Relaxed point defects in Sc5TaN6 (C2/m)

Each is one defect in a periodic cell, named by the atoms that it adds and removes. Nearby atoms may have rearranged, and its site needn't be the most stable one. Unless it was free, the lattice is the bulk crystal's, which may come from another functional.

One interstitial H atom (HN36Sc30Ta6), relaxed in PBEsol with the lattice free:
73
Lattice="0.0007 9.4108 0.0025 6.3476 -4.7035 5.1301 3.6138 -0.0025 -10.2474" pbc="T T T"
Sc 3.617 -0.006 -10.243
N 4.548 1.522 -8.944
N 4.463 4.705 -8.936
N 4.537 7.872 -8.935
Ta 5.432 -0.008 -7.689
Sc 5.427 3.133 -7.681
Sc 5.425 6.271 -7.679
N 6.308 -1.536 -6.429
N 3.668 -0.006 -6.437
N 6.316 1.521 -6.437
N 3.592 3.177 -6.438
N 6.386 4.709 -6.426
N 3.596 6.228 -6.436
Sc 7.246 -3.125 -5.12
Sc 7.244 -0.005 -5.127
Sc 4.526 1.578 -5.129
Sc 7.244 3.12 -5.124
Sc 4.528 4.702 -5.125
Sc 1.816 6.281 -5.131
Sc 4.526 7.825 -5.124
N 8.177 -1.529 -3.811
N 5.385 -0.006 -3.826
N 2.735 1.521 -3.828
N 8.178 1.522 -3.814
N 5.462 3.176 -3.821
N 2.676 4.701 -3.816
N 8.102 4.702 -3.809
N 5.46 6.226 -3.805
N 2.748 7.883 -3.813
Sc 9.054 -3.14 -2.557
Sc 6.341 -1.57 -2.563
Ta 3.633 0.005 -2.565
Ta 9.06 -0.004 -2.562
Sc 0.912 1.564 -2.564
Sc 6.343 1.565 -2.571
Sc 3.626 3.133 -2.57
Sc 9.058 3.133 -2.559
Ta 6.34 4.7 -2.561
Sc 3.63 6.269 -2.564
Sc 0.91 7.841 -2.561
N 4.506 1.517 -1.426
N 7.225 -3.182 -1.31
N 4.511 -1.529 -1.31
N 1.866 0.001 -1.312
N 7.299 -0.005 -1.308
N 1.791 3.174 -1.312
N 7.22 3.181 -1.306
N 4.589 4.704 -1.306
N 1.797 6.227 -1.303
Sc 5.437 -3.123 0.003
Sc 8.156 -1.583 0.002
Sc 5.429 0.015 0.007
Sc 2.742 1.578 0.007
Sc 0.007 3.122 0.005
Sc 5.432 3.104 0.008
Sc 2.719 4.706 0.003
Sc 8.153 4.7 0.004
Sc 2.717 7.823 0.003
H 4.537 1.565 0.637
N 6.37 -1.529 1.315
N 3.526 -0.089 1.345
N 6.295 4.708 1.317
N 3.65 6.231 1.319
N 6.476 1.525 1.356
N 3.604 3.268 1.354
Sc 4.534 1.567 2.541
Sc 4.535 -1.573 2.57
Ta 7.252 0.005 2.558
Ta 4.528 4.703 2.565
N 5.417 -3.182 3.817
N 5.495 0.001 3.814
N 5.417 3.178 3.815
Sc 6.347 1.582 5.125
